Relaxed structures: Pnma ZrPtGe(001) on P42/mnm ZnF2(110)

3 cells of ZrPtGe(001) on 4 of ZnF2(110), with [100] along [1-10]; the film is strained by +5.0% and −0.8% in the plane and −1.5% along its normal. The learned potential PET-MAD placed the film on the substrate, for up to three pairs of terminations. DFT then relaxed up to 6 Å on each side of the interface, with the rest of the substrate held and the rest of the film rigid, and the same atoms of each slab alone.

The interface (96 F, 18 Ge, 18 Pt, 48 Zn and 18 Zr atoms), relaxed in r2SCAN+rVV10:
198
Lattice="0 6.6227 0 -12.5281 0 0 0 0 44.8" pbc="T T F"
F -12.527 6.622 7.097
F -9.395 6.622 7.097
F -6.263 6.622 7.097
F -3.131 6.622 7.097
Zn -10.96 0.003 8.234
Zn -7.828 0.003 8.234
Zn -4.696 0.003 8.234
Zn -1.564 0.003 8.234
F -10.958 2.089 8.253
F -7.826 2.089 8.253
F -4.694 2.089 8.253
F -1.562 2.089 8.253
F -10.96 4.542 8.265
F -7.828 4.542 8.265
F -4.696 4.542 8.265
F -1.564 4.542 8.265
Zn -12.524 3.315 8.468
Zn -9.392 3.315 8.468
Zn -6.26 3.315 8.468
Zn -3.128 3.315 8.468
F -9.396 0.009 9.669
F -6.264 0.009 9.669
F -3.132 0.009 9.669
F 0 0.009 9.669
F -9.395 3.308 10.433
F -6.263 3.308 10.433
F -3.131 3.308 10.433
F 0.001 3.308 10.433
Zn -9.395 -0.001 11.666
Zn -6.263 -0.001 11.666
Zn -3.131 -0.001 11.666
Zn 0.001 -0.001 11.666
F -10.96 1.308 11.713
F -7.828 1.308 11.713
F -4.696 1.308 11.713
F -1.564 1.308 11.713
Zn -10.961 3.31 11.747
Zn -7.829 3.31 11.747
Zn -4.697 3.31 11.747
Zn -1.565 3.31 11.747
F -10.96 5.313 11.71
F -7.828 5.313 11.71
F -4.696 5.313 11.71
F -1.564 5.313 11.71
F -9.396 3.311 13.012
F -6.264 3.311 13.012
F -3.132 3.311 13.012
F 0 3.311 13.012
F -9.396 0 13.712
F -6.264 0 13.712
F -3.132 0 13.712
F 0 0 13.712
Zn -10.962 0 15.018
Zn -7.83 0 15.018
Zn -4.698 0 15.018
Zn -1.566 0 15.018
F -10.962 2.005 15.018
F -7.83 2.005 15.018
F -4.698 2.005 15.018
F -1.566 2.005 15.018
Zn -9.396 3.311 15.018
Zn -6.264 3.311 15.018
Zn -3.132 3.311 15.018
Zn 0 3.311 15.018
F -10.962 4.617 15.018
F -7.83 4.617 15.018
F -4.698 4.617 15.018
F -1.566 4.617 15.018
F -9.396 0 16.324
F -6.264 0 16.324
F -3.132 0 16.324
F 0 0 16.324
F -9.396 3.311 17.023
F -6.264 3.311 17.023
F -3.132 3.311 17.023
F 0 3.311 17.023
Zn -9.396 0 18.329
Zn -6.264 0 18.329
Zn -3.132 0 18.329
Zn 0 0 18.329
F -10.962 1.306 18.329
F -7.83 1.306 18.329
F -4.698 1.306 18.329
F -1.566 1.306 18.329
Zn -10.962 3.311 18.329
Zn -7.83 3.311 18.329
Zn -4.698 3.311 18.329
Zn -1.566 3.311 18.329
F -10.962 5.317 18.329
F -7.83 5.317 18.329
F -4.698 5.317 18.329
F -1.566 5.317 18.329
F -9.396 3.311 19.635
F -6.264 3.311 19.635
F -3.132 3.311 19.635
F 0 3.311 19.635
F -9.396 0 20.335
F -6.264 0 20.335
F -3.132 0 20.335
F 0 0 20.335
F -10.962 1.999 21.527
F -4.697 1.998 21.527
Zn -12.492 3.322 21.596
Zn -9.408 3.304 21.588
Zn -6.25 3.304 21.588
Zn -3.166 3.321 21.596
F -10.946 4.629 21.607
F -4.712 4.629 21.607
Zn -10.976 0.006 21.673
Zn -7.829 0.004 21.694
Zn -4.682 0.006 21.674
Zn -1.566 0.011 21.726
F -7.829 2.01 21.652
F -1.565 2.041 21.725
F -7.829 4.614 21.714
F -1.565 4.6 21.718
F -12.51 0.031 22.997
F -3.147 0.032 22.997
F -9.435 0.069 23.003
F -6.222 0.066 23.003
F -12.325 3.198 23.596
F -9.503 3.156 23.566
F -6.151 3.156 23.567
F -3.332 3.197 23.594
Zn -1.565 3.138 24.379
Zn -7.827 3.205 24.606
F -1.564 5.02 24.606
F -7.827 5.17 24.64
F -1.564 1.297 24.672
F -11.054 5.277 24.683
F -4.6 5.275 24.682
F -7.826 1.202 24.808
Zn -10.849 3.352 25.017
Zn -4.803 3.351 25.018
Zn -9.372 6.488 25.042
Zn -6.283 6.486 25.043
Zn -3.026 6.438 25.158
Zn -0.101 6.441 25.153
F -11.451 1.493 25.48
F -4.197 1.495 25.482
F -9.134 2.976 26.142
F -6.518 2.978 26.143
F -12.043 3.552 26.682
F -3.6 3.553 26.679
Ge -1.557 6.324 27.285
Ge -9.851 6.268 27.392
Ge -5.792 6.269 27.391
Zr -7.822 1.723 27.638
Zr -11.952 1.62 27.769
Zr -3.69 1.621 27.769
Zr -11.998 4.905 28.547
Zr -3.644 4.906 28.546
Zr -7.822 4.957 28.72
Ge -1.557 3.044 29.117
Ge -9.884 3.09 29.146
Ge -5.757 3.091 29.145
Pt -1.557 0.496 29.648
Pt -9.932 0.56 29.718
Pt -5.71 0.561 29.717
Pt -12.009 2.432 30.598
Pt -7.82 2.422 30.607
Pt -3.632 2.432 30.598
Ge -12.008 6.423 30.893
Ge -3.634 6.422 30.893
Ge -7.82 6.463 30.932
Zr -9.911 4.598 31.487
Zr -5.729 4.598 31.486
Zr -1.556 4.573 31.452
Zr -1.557 1.317 32.446
Zr -9.917 1.327 32.461
Zr -5.724 1.327 32.461
Ge -11.996 3.296 33.018
Ge -7.82 3.296 33.018
Ge -3.644 3.296 33.018
Pt -11.994 5.881 33.309
Pt -7.818 5.881 33.309
Pt -3.642 5.881 33.309
Pt -9.906 3.308 34.581
Pt -5.73 3.308 34.581
Pt -1.554 3.308 34.581
Ge -9.908 5.878 34.608
Ge -5.732 5.878 34.608
Ge -1.556 5.878 34.608
Zr -11.997 1.378 35.209
Zr -7.821 1.378 35.209
Zr -3.645 1.378 35.209
Zr -11.995 4.777 36.324
Zr -7.819 4.777 36.324
Zr -3.643 4.777 36.324
Pt -9.917 0.223 36.849
Pt -5.741 0.223 36.849
Pt -1.565 0.223 36.849
Ge -9.914 3.074 37.199
Ge -5.738 3.074 37.199
Ge -1.562 3.074 37.199
Pt -12.003 1.941 37.694
Pt -7.827 1.941 37.694
Pt -3.651 1.941 37.694

The strained slab of Pnma ZrPtGe(001) alone (18 Ge, 18 Pt and 18 Zr atoms), relaxed in r2SCAN+rVV10:
54
Lattice="0 6.6227 0 -12.5281 0 0 0 0 24" pbc="T T F"
Ge -9.901 6.381 6.826
Ge -5.725 6.381 6.826
Ge -1.549 6.381 6.826
Zr -11.989 1.489 7.451
Zr -7.813 1.489 7.451
Zr -3.637 1.489 7.451
Zr -11.989 5.016 8.146
Zr -7.813 5.016 8.146
Zr -3.636 5.016 8.146
Ge -9.901 3.149 8.471
Ge -5.725 3.149 8.471
Ge -1.549 3.149 8.471
Pt -9.901 0.594 9.264
Pt -5.725 0.594 9.264
Pt -1.549 0.594 9.264
Pt -11.988 2.511 10.136
Pt -7.812 2.511 10.136
Pt -3.636 2.511 10.136
Ge -11.989 6.495 10.455
Ge -7.813 6.495 10.455
Ge -3.637 6.495 10.455
Zr -9.9 4.606 10.933
Zr -5.725 4.606 10.933
Zr -1.548 4.606 10.933
Zr -9.901 1.367 12.008
Zr -5.725 1.367 12.007
Zr -1.549 1.367 12.007
Ge -11.988 3.344 12.559
Ge -7.812 3.344 12.559
Ge -3.636 3.344 12.559
Pt -11.986 5.929 12.85
Pt -7.81 5.929 12.85
Pt -3.634 5.929 12.85
Pt -9.898 3.356 14.122
Pt -5.722 3.356 14.122
Pt -1.546 3.356 14.122
Ge -9.899 5.926 14.149
Ge -5.723 5.926 14.149
Ge -1.547 5.926 14.149
Zr -11.989 1.426 14.75
Zr -7.812 1.426 14.75
Zr -3.637 1.426 14.75
Zr -11.987 4.825 15.864
Zr -7.811 4.825 15.864
Zr -3.635 4.825 15.864
Pt -9.909 0.271 16.39
Pt -5.733 0.271 16.39
Pt -1.557 0.271 16.39
Ge -9.905 3.122 16.74
Ge -5.729 3.122 16.74
Ge -1.553 3.122 16.74
Pt -11.995 1.989 17.235
Pt -7.819 1.989 17.235
Pt -3.643 1.989 17.235

The interface (96 F, 18 Ge, 18 Pt, 48 Zn and 18 Zr atoms), relaxed in r2SCAN+rVV10:
198
Lattice="0 6.6227 0 -12.5281 0 0 0 0 44.8" pbc="T T F"
F -12.527 6.622 7.169
F -9.395 6.622 7.169
F -6.263 6.622 7.169
F -3.131 6.622 7.169
Zn -10.96 0.003 8.306
Zn -7.828 0.003 8.306
Zn -4.696 0.003 8.306
Zn -1.564 0.003 8.306
F -10.958 2.089 8.325
F -7.826 2.089 8.325
F -4.694 2.089 8.325
F -1.562 2.089 8.325
F -10.96 4.542 8.337
F -7.828 4.542 8.337
F -4.696 4.542 8.337
F -1.564 4.542 8.337
Zn -12.524 3.315 8.54
Zn -9.392 3.315 8.54
Zn -6.26 3.315 8.54
Zn -3.128 3.315 8.54
F -9.396 0.009 9.741
F -6.264 0.009 9.741
F -3.132 0.009 9.741
F 0 0.009 9.741
F -9.395 3.308 10.504
F -6.263 3.308 10.504
F -3.131 3.308 10.504
F 0.001 3.308 10.504
Zn -9.395 -0.001 11.737
Zn -6.263 -0.001 11.737
Zn -3.131 -0.001 11.737
Zn 0.001 -0.001 11.737
F -10.96 1.308 11.785
F -7.828 1.308 11.785
F -4.696 1.308 11.785
F -1.564 1.308 11.785
Zn -10.961 3.31 11.818
Zn -7.829 3.31 11.818
Zn -4.697 3.31 11.818
Zn -1.565 3.31 11.818
F -10.96 5.313 11.781
F -7.828 5.313 11.781
F -4.696 5.313 11.781
F -1.564 5.313 11.781
F -9.396 3.311 13.084
F -6.264 3.311 13.084
F -3.132 3.311 13.084
F 0 3.311 13.084
F -9.396 0 13.783
F -6.264 0 13.783
F -3.132 0 13.783
F 0 0 13.783
Zn -10.962 0 15.089
Zn -7.83 0 15.089
Zn -4.698 0 15.089
Zn -1.566 0 15.089
F -10.962 2.005 15.089
F -7.83 2.005 15.089
F -4.698 2.005 15.089
F -1.566 2.005 15.089
Zn -9.396 3.311 15.089
Zn -6.264 3.311 15.089
Zn -3.132 3.311 15.089
Zn 0 3.311 15.089
F -10.962 4.617 15.089
F -7.83 4.617 15.089
F -4.698 4.617 15.089
F -1.566 4.617 15.089
F -9.396 0 16.395
F -6.264 0 16.395
F -3.132 0 16.395
F 0 0 16.395
F -9.396 3.311 17.095
F -6.264 3.311 17.095
F -3.132 3.311 17.095
F 0 3.311 17.095
Zn -9.396 0 18.401
Zn -6.264 0 18.401
Zn -3.132 0 18.401
Zn 0 0 18.401
F -10.962 1.306 18.401
F -7.83 1.306 18.401
F -4.698 1.306 18.401
F -1.566 1.306 18.401
Zn -10.962 3.311 18.401
Zn -7.83 3.311 18.401
Zn -4.698 3.311 18.401
Zn -1.566 3.311 18.401
F -10.962 5.317 18.401
F -7.83 5.317 18.401
F -4.698 5.317 18.401
F -1.566 5.317 18.401
F -9.396 3.311 19.706
F -6.264 3.311 19.706
F -3.132 3.311 19.706
F 0 3.311 19.706
F -9.396 0 20.406
F -6.264 0 20.406
F -3.132 0 20.406
F 0 0 20.406
Zn -10.987 0.007 21.739
Zn -7.828 0.006 21.673
Zn -4.671 0.006 21.742
F -10.941 2.013 21.69
F -7.828 2.014 21.71
F -4.717 2.013 21.692
F -1.564 2.018 21.73
Zn -12.511 3.31 21.653
Zn -9.388 3.315 21.708
Zn -6.27 3.315 21.708
Zn -3.146 3.31 21.654
F -10.949 4.62 21.723
F -7.829 4.615 21.73
F -4.707 4.619 21.723
Zn -1.564 0.005 21.84
F -1.565 4.613 21.767
F -9.373 0.009 23.003
F -6.284 0.009 23.007
F -3.162 0.049 23.093
F -12.491 0.051 23.092
F -12.452 3.263 23.642
F -3.198 3.263 23.645
F -9.368 3.283 23.735
F -6.287 3.28 23.735
Zn -1.56 3.364 24.717
F -1.56 5.375 24.774
F -10.876 5.29 24.944
F -4.773 5.287 24.946
F -10.909 1.304 24.999
F -7.826 1.287 24.99
F -4.744 1.303 25.001
F -1.56 1.345 25.041
Zn -11 3.298 24.974
Zn -7.826 3.29 25.024
Zn -4.652 3.296 24.971
F -7.829 5.3 25.007
Zn -9.398 6.613 24.994
Zn -6.255 6.609 25.003
Zn -3.105 6.612 25.307
Zn -0.018 6.613 25.31
F -9.521 3.361 26.33
F -6.124 3.359 26.329
F -2.859 3.521 26.255
F -0.252 3.52 26.25
Pt -12.08 5.476 27.645
Pt -3.558 5.475 27.644
Ge -7.818 1.098 27.903
Ge -11.945 1.272 27.893
Ge -3.693 1.272 27.89
Pt -7.813 5.265 27.855
Zr -1.552 3.071 28.191
Zr -9.789 2.93 28.449
Zr -5.844 2.93 28.449
Zr -1.555 6.417 29.329
Zr -9.948 6.324 29.365
Zr -5.685 6.323 29.364
Ge -11.993 4.358 29.902
Ge -3.64 4.357 29.902
Ge -7.817 4.329 30.073
Pt -12.004 1.829 30.378
Pt -7.815 1.751 30.413
Pt -3.626 1.829 30.377
Pt -9.931 3.844 31.318
Pt -5.701 3.845 31.318
Pt -1.551 3.874 31.251
Ge -9.931 1.221 31.713
Ge -5.7 1.222 31.713
Ge -1.551 1.243 31.722
Zr -12.006 5.958 32.193
Zr -7.816 5.987 32.242
Zr -3.625 5.959 32.194
Zr -11.991 2.693 33.192
Zr -7.815 2.693 33.192
Zr -3.639 2.693 33.192
Ge -9.902 4.524 33.745
Ge -5.726 4.524 33.745
Ge -1.55 4.524 33.745
Pt -9.903 0.487 34.124
Pt -5.727 0.487 34.124
Pt -1.551 0.487 34.124
Pt -11.99 5.111 35.077
Pt -7.814 5.111 35.077
Pt -3.638 5.111 35.077
Ge -11.993 1.053 35.386
Ge -7.817 1.053 35.386
Ge -3.641 1.053 35.386
Zr -9.908 3.061 36.176
Zr -5.732 3.061 36.176
Zr -1.556 3.061 36.176
Zr -9.909 6.245 36.953
Zr -5.733 6.245 36.953
Zr -1.557 6.245 36.953
Pt -11.991 1.924 37.627
Pt -7.815 1.924 37.627
Pt -3.639 1.924 37.627
Ge -11.998 4.507 37.638
Ge -7.822 4.507 37.638
Ge -3.646 4.507 37.638

The strained slab of Pnma ZrPtGe(001) alone (18 Ge, 18 Pt and 18 Zr atoms), relaxed in r2SCAN+rVV10:
54
Lattice="0 6.6227 0 -12.5281 0 0 0 0 23.04" pbc="T T F"
Ge -11.988 1.217 6.607
Ge -7.812 1.217 6.607
Ge -3.636 1.217 6.607
Pt -11.987 5.252 6.601
Pt -7.811 5.252 6.601
Pt -3.635 5.252 6.601
Zr -9.9 3.024 7.27
Zr -5.724 3.024 7.27
Zr -1.548 3.024 7.27
Zr -9.899 6.424 8.111
Zr -5.723 6.424 8.111
Zr -1.548 6.424 8.111
Ge -11.988 4.419 8.844
Ge -7.812 4.419 8.844
Ge -3.636 4.419 8.844
Pt -11.987 1.864 9.131
Pt -7.811 1.864 9.131
Pt -3.635 1.864 9.131
Pt -9.9 3.847 10.1
Pt -5.724 3.847 10.1
Pt -1.548 3.847 10.1
Ge -9.899 1.257 10.506
Ge -5.723 1.257 10.506
Ge -1.547 1.257 10.506
Zr -11.987 6.037 11.028
Zr -7.811 6.037 11.028
Zr -3.635 6.037 11.028
Zr -11.987 2.734 11.993
Zr -7.811 2.734 11.993
Zr -3.635 2.734 11.993
Ge -9.898 4.565 12.546
Ge -5.722 4.565 12.546
Ge -1.546 4.565 12.546
Pt -9.899 0.529 12.925
Pt -5.723 0.529 12.925
Pt -1.547 0.529 12.925
Pt -11.986 5.153 13.878
Pt -7.81 5.153 13.878
Pt -3.634 5.153 13.878
Ge -11.989 1.095 14.186
Ge -7.813 1.095 14.186
Ge -3.637 1.095 14.186
Zr -9.904 3.102 14.977
Zr -5.728 3.102 14.977
Zr -1.552 3.102 14.977
Zr -9.904 6.286 15.754
Zr -5.728 6.286 15.754
Zr -1.552 6.286 15.754
Pt -11.987 1.965 16.428
Pt -7.811 1.965 16.428
Pt -3.635 1.965 16.428
Ge -11.993 4.548 16.439
Ge -7.817 4.548 16.439
Ge -3.641 4.548 16.439

The interface (96 F, 18 Ge, 18 Pt, 48 Zn and 18 Zr atoms), relaxed in r2SCAN+rVV10:
198
Lattice="0 6.6227 0 -12.5281 0 0 0 0 44.8" pbc="T T F"
F -12.527 6.622 6.992
F -9.395 6.622 6.992
F -6.263 6.622 6.992
F -3.131 6.622 6.992
Zn -10.96 0.003 8.129
Zn -7.828 0.003 8.129
Zn -4.696 0.003 8.129
Zn -1.564 0.003 8.129
F -10.958 2.089 8.148
F -7.826 2.089 8.148
F -4.694 2.089 8.148
F -1.562 2.089 8.148
F -10.96 4.542 8.161
F -7.828 4.542 8.161
F -4.696 4.542 8.161
F -1.564 4.542 8.161
Zn -12.524 3.315 8.364
Zn -9.392 3.315 8.364
Zn -6.26 3.315 8.364
Zn -3.128 3.315 8.364
F -9.396 0.009 9.564
F -6.264 0.009 9.564
F -3.132 0.009 9.564
F 0 0.009 9.564
F -9.395 3.308 10.328
F -6.263 3.308 10.328
F -3.131 3.308 10.328
F 0.001 3.308 10.328
Zn -9.395 -0.001 11.561
Zn -6.263 -0.001 11.561
Zn -3.131 -0.001 11.561
Zn 0.001 -0.001 11.561
F -10.96 1.308 11.608
F -7.828 1.308 11.608
F -4.696 1.308 11.608
F -1.564 1.308 11.608
Zn -10.961 3.31 11.642
Zn -7.829 3.31 11.642
Zn -4.697 3.31 11.642
Zn -1.565 3.31 11.642
F -10.96 5.313 11.605
F -7.828 5.313 11.605
F -4.696 5.313 11.605
F -1.564 5.313 11.605
F -9.396 3.311 12.908
F -6.264 3.311 12.908
F -3.132 3.311 12.908
F 0 3.311 12.908
F -9.396 0 13.607
F -6.264 0 13.607
F -3.132 0 13.607
F 0 0 13.607
Zn -10.962 0 14.913
Zn -7.83 0 14.913
Zn -4.698 0 14.913
Zn -1.566 0 14.913
F -10.962 2.005 14.913
F -7.83 2.005 14.913
F -4.698 2.005 14.913
F -1.566 2.005 14.913
Zn -9.396 3.311 14.913
Zn -6.264 3.311 14.913
Zn -3.132 3.311 14.913
Zn 0 3.311 14.913
F -10.962 4.617 14.913
F -7.83 4.617 14.913
F -4.698 4.617 14.913
F -1.566 4.617 14.913
F -9.396 0 16.219
F -6.264 0 16.219
F -3.132 0 16.219
F 0 0 16.219
F -9.396 3.311 16.918
F -6.264 3.311 16.918
F -3.132 3.311 16.918
F 0 3.311 16.918
Zn -9.396 0 18.224
Zn -6.264 0 18.224
Zn -3.132 0 18.224
Zn 0 0 18.224
F -10.962 1.306 18.224
F -7.83 1.306 18.224
F -4.698 1.306 18.224
F -1.566 1.306 18.224
Zn -10.962 3.311 18.224
Zn -7.83 3.311 18.224
Zn -4.698 3.311 18.224
Zn -1.566 3.311 18.224
F -10.962 5.317 18.224
F -7.83 5.317 18.224
F -4.698 5.317 18.224
F -1.566 5.317 18.224
F -9.396 3.311 19.53
F -6.264 3.311 19.53
F -3.132 3.311 19.53
F 0 3.311 19.53
F -9.396 0 20.23
F -6.264 0 20.23
F -3.132 0 20.23
F 0 0 20.23
Zn -9.434 3.309 21.448
Zn -6.227 3.31 21.448
F -11.013 2.006 21.478
F -4.649 2.007 21.483
F -1.566 2.009 21.543
F -11.006 4.618 21.526
F -4.654 4.618 21.529
Zn -10.961 0.002 21.572
Zn -4.699 0.003 21.573
Zn -1.566 0.002 21.551
F -7.83 2.024 21.586
Zn -3.118 3.309 21.551
Zn -0.016 3.31 21.551
F -7.831 4.599 21.569
F -1.568 4.615 21.587
Zn -7.83 6.622 21.65
F -9.446 0.041 22.879
F -6.216 0.045 22.88
F -0.023 0 22.903
F -3.107 6.62 22.903
F -9.563 3.221 23.397
F -6.095 3.218 23.396
F -3.101 3.257 23.6
F -0.032 3.253 23.603
Zn -7.829 3.258 24.261
F -7.831 5.257 24.408
F -7.828 1.308 24.61
F -10.925 5.278 24.725
F -4.733 5.277 24.728
Zn -10.947 3.288 24.819
Zn -4.712 3.288 24.819
F -10.905 1.308 24.878
F -4.757 1.308 24.88
F -1.565 1.318 24.895
Zn -1.567 3.279 24.914
F -1.567 5.245 24.872
Zn -12.518 6.535 24.919
Zn -3.142 6.536 24.919
Zn -9.342 6.491 25.065
Zn -6.316 6.488 25.066
F -9.099 3.466 25.892
F -6.56 3.465 25.893
F -12.332 3.532 26.273
F -3.328 3.533 26.273
Pt -7.83 0.491 27.172
Pt -11.884 0.613 27.34
Pt -3.776 0.612 27.34
Zr -7.831 3.634 27.59
Ge -1.566 1.444 27.973
Pt -9.908 5.438 27.99
Pt -5.752 5.438 27.99
Pt -1.566 5.449 28.005
Ge -9.795 1.639 28.164
Ge -5.865 1.64 28.163
Zr -12.026 3.37 28.457
Zr -3.634 3.37 28.458
Zr -7.828 6.484 29.729
Zr -12.082 6.464 29.788
Zr -3.578 6.463 29.788
Ge -9.873 4.457 30.229
Ge -5.787 4.458 30.23
Ge -1.566 4.491 30.27
Pt -1.566 1.966 30.486
Pt -10.016 1.901 30.629
Pt -5.643 1.902 30.629
Pt -11.973 4.054 31.573
Pt -7.83 4.074 31.633
Pt -3.687 4.054 31.573
Ge -12.057 1.476 32.032
Ge -7.83 1.495 31.987
Ge -3.603 1.475 32.032
Zr -9.917 6.195 32.528
Zr -5.741 6.195 32.528
Zr -1.565 6.195 32.528
Zr -9.918 2.815 33.533
Zr -5.742 2.815 33.533
Zr -1.566 2.815 33.533
Ge -12.004 4.683 34.002
Ge -7.828 4.683 34.002
Ge -3.652 4.683 34.002
Pt -12.007 0.686 34.407
Pt -7.83 0.686 34.407
Pt -3.655 0.686 34.407
Pt -9.917 5.322 35.252
Pt -5.741 5.322 35.252
Pt -1.565 5.322 35.252
Ge -9.921 1.319 35.995
Ge -5.745 1.319 35.995
Ge -1.569 1.319 35.995
Zr -12.01 3.197 36.361
Zr -7.834 3.197 36.361
Zr -3.658 3.197 36.361
Zr -12.013 6.262 37.071
Zr -7.837 6.262 37.071
Zr -3.661 6.262 37.071
Ge -9.92 4.567 37.741
Ge -5.744 4.567 37.741
Ge -1.568 4.567 37.741

The strained slab of Pnma ZrPtGe(001) alone (18 Ge, 18 Pt and 18 Zr atoms), relaxed in r2SCAN+rVV10:
54
Lattice="0 6.6227 0 -12.5281 0 0 0 0 24" pbc="T T F"
Pt -12.004 6.606 6.739
Pt -7.827 6.606 6.739
Pt -3.651 6.606 6.739
Ge -9.916 1.107 7.257
Ge -5.74 1.107 7.257
Ge -1.563 1.107 7.257
Pt -9.916 4.864 7.614
Pt -5.74 4.864 7.614
Pt -1.564 4.864 7.614
Zr -12.003 2.88 8.117
Zr -7.827 2.88 8.117
Zr -3.651 2.88 8.117
Zr -12.003 6.064 9.214
Zr -7.827 6.064 9.214
Zr -3.651 6.064 9.214
Ge -9.916 3.869 9.841
Ge -5.74 3.869 9.841
Ge -1.564 3.869 9.841
Pt -9.915 1.302 9.866
Pt -5.739 1.302 9.866
Pt -1.563 1.302 9.866
Pt -12.004 3.917 11.113
Pt -7.828 3.917 11.113
Pt -3.652 3.917 11.113
Ge -12.003 1.296 11.459
Ge -7.827 1.296 11.459
Ge -3.651 1.296 11.459
Zr -9.915 5.975 12.02
Zr -5.739 5.975 12.02
Zr -1.563 5.975 12.02
Zr -9.916 2.594 13.025
Zr -5.74 2.594 13.025
Zr -1.564 2.594 13.025
Ge -12.002 4.463 13.494
Ge -7.826 4.463 13.494
Ge -3.65 4.463 13.494
Pt -12.004 0.465 13.899
Pt -7.828 0.465 13.899
Pt -3.652 0.465 13.899
Pt -9.914 5.102 14.744
Pt -5.738 5.102 14.744
Pt -1.562 5.102 14.744
Ge -9.919 1.099 15.487
Ge -5.743 1.099 15.487
Ge -1.567 1.099 15.487
Zr -12.008 2.976 15.854
Zr -7.832 2.976 15.854
Zr -3.656 2.976 15.854
Zr -12.011 6.041 16.563
Zr -7.835 6.041 16.563
Zr -3.659 6.041 16.563
Ge -9.918 4.347 17.233
Ge -5.742 4.347 17.233
Ge -1.566 4.347 17.233
